Relaxed point defects in DyCu2Si2 (I4/mmm)

Each is one defect in a periodic cell, named by the atoms that it adds and removes. Nearby atoms may have rearranged, and its site needn't be the most stable one. Unless it was free, the lattice is the bulk crystal's, which may come from another functional.

One interstitial H atom (Cu4Dy2HSi4), relaxed in r2SCAN with the lattice free:
11
Lattice="3.9873 3.9942 0.0065 4.0009 -4.0078 -0.0047 -6.0025 6.0047 -4.9232" pbc="T T T"
H -0.003 2.336 -4.071
Si -0.016 4.027 -3.83
Si -0.014 7.877 -3.825
Cu 1.992 4.039 -2.557
Cu -0.012 1.866 -2.461
Cu -2.013 4.033 -2.545
Cu 0.003 5.954 -2.498
Si 2.003 2.037 -1.276
Si 1.995 -1.985 -1.245
Dy 3.998 -0.034 -0.106
Dy 3.984 3.964 -0.073
